Relaxed surfaces of TaIn3Te4 (I-43m)

Miller indices refer to the conventional cell with roughly a = 8.2 Å. A slab's termination, or an adsorbate's site, needn't be the most stable one. Unless it was free, the lattice is the bulk crystal's, which may come from another functional.

A (110) slab (9 In, 3 Ta and 12 Te atoms), relaxed in r2SCAN with the first 12 atoms held:
24
Lattice="7.189 0 0 -2.3963 6.7779 0 0 0 31.7024" pbc="T T F"
Te 1.528 2.16 12.513
In 4.793 1.694 13.32
In 0 5.083 13.32
Te 3.924 5.549 14.127
Ta 0 0 16.255
Te 2.606 0 16.255
Te -0.869 2.457 16.255
In 2.396 3.389 16.255
Te 3.924 5.549 18.383
In 4.793 1.694 19.19
In 0 5.083 19.19
Te 1.528 2.16 19.997
In 4.379 1.084 7.93
In -0.438 4.49 7.93
Te 1.271 1.798 8.217
Ta 2.246 3.177 10.225
Te 4.875 3.169 10.217
Te 1.363 5.652 10.217
In 4.703 6.651 10.934
Te 5.159 3.455 21.754
Te 1.537 6.016 21.754
Ta 2.546 3.6 21.956
In 0.35 0.495 22.387
Te 1.788 2.529 24.16

A (211) slab (12 In, 4 Ta and 16 Te atoms), relaxed in r2SCAN with the first 11 atoms held:
32
Lattice="7.189 0 0 0 11.7396 0 0 0 29.2183" pbc="T T F"
In 0 0 12.533
Ta 0 5.87 12.533
Te 2.606 5.87 12.533
In 4.793 2.935 14.228
In 4.793 8.805 14.228
Te 1.528 2.128 14.694
Te 1.528 9.612 14.694
Te 6.32 5.87 14.99
Ta 2.396 0 15.922
Te 5.002 0 15.922
In 2.396 5.87 15.922
Te 4.289 9.651 7.686
Te 4.085 2.245 7.829
In 0.039 8.873 8.275
Ta 5.005 0.108 8.922
Te 0.417 0.053 9.221
In 4.448 5.683 9.854
In 2.467 2.532 10.422
In 2.85 8.986 10.399
Te 6.202 7.966 11.298
Te 6.287 3.718 11.376
Te 4.03 11.733 11.372
In 7.048 3.005 17.599
In 0.198 8.502 17.585
Te 4.162 8.045 18.044
Te 3.903 3.797 18.216
Te 1.469 11.633 18.355
In 4.507 11.194 18.998
Te 0.264 5.758 19.315
Ta 4.845 5.922 19.443
In 2.264 3.604 20.869
Te 3.956 5.894 21.855

A (310) slab (12 In, 4 Ta and 16 Te atoms), relaxed in r2SCAN with the first 12 atoms held:
32
Lattice="8.3012 0 0 -4.1506 13.1253 0 0 0 26.5816" pbc="T T F"
Te -1.505 6.202 11.256
In 0 0 11.978
Ta 4.151 0 11.978
Te 2.646 6.924 12.7
Te 1.505 11.222 12.93
In 0 3.938 13.291
In 4.151 3.938 13.291
Te -2.646 9.778 13.652
Te 2.646 0.952 13.882
In 0 7.875 14.603
Ta 4.151 7.875 14.603
Te 6.797 1.673 15.325
Te 6.301 4.45 7.556
Te 1.392 7.055 8.284
In 3.669 1.614 8.543
Ta -0.183 5.187 9.21
In 3.892 5.375 9.516
Te -1.526 12.167 10.106
Te 1.413 3.348 10.239
In 0.296 8.715 10.661
In 4.54 8.702 10.904
Te 5.618 1.925 11.019
Te 5.674 5.926 15.46
In 0.335 12.216 15.636
In 4.257 11.955 15.812
Te 1.342 4.567 16.404
Te 2.671 8.957 16.414
In 4.11 2.802 17.053
Ta -0.073 2.572 17.335
Te 1.55 0.702 18.079
In -0.724 6.196 18.117
Te 6.553 3.473 19.125

A (100) slab (9 In, 3 Ta and 12 Te atoms), relaxed in r2SCAN:
24
Lattice="8.3012 0 0 0 8.3012 0 0 0 26.2104" pbc="T T F"
Te 6.741 1.56 7.515
Te 1.56 6.741 7.515
Ta 0 0 8.878
In 4.151 0 8.987
In 0 4.151 8.987
In 4.151 4.151 9.297
Te 1.521 1.521 10.392
Te 6.78 6.78 10.392
Te 5.672 2.629 11.634
Te 2.629 5.672 11.634
In 0 0 13.105
In 4.151 0 13.105
In 0 4.151 13.105
Ta 4.151 4.151 13.105
Te 2.629 2.629 14.576
Te 5.672 5.672 14.576
Te 6.78 1.521 15.818
Te 1.521 6.78 15.818
In 4.151 4.151 16.914
In 4.151 0 17.223
In 0 4.151 17.223
Ta 0 0 17.332
Te 1.56 1.56 18.696
Te 6.741 6.741 18.696
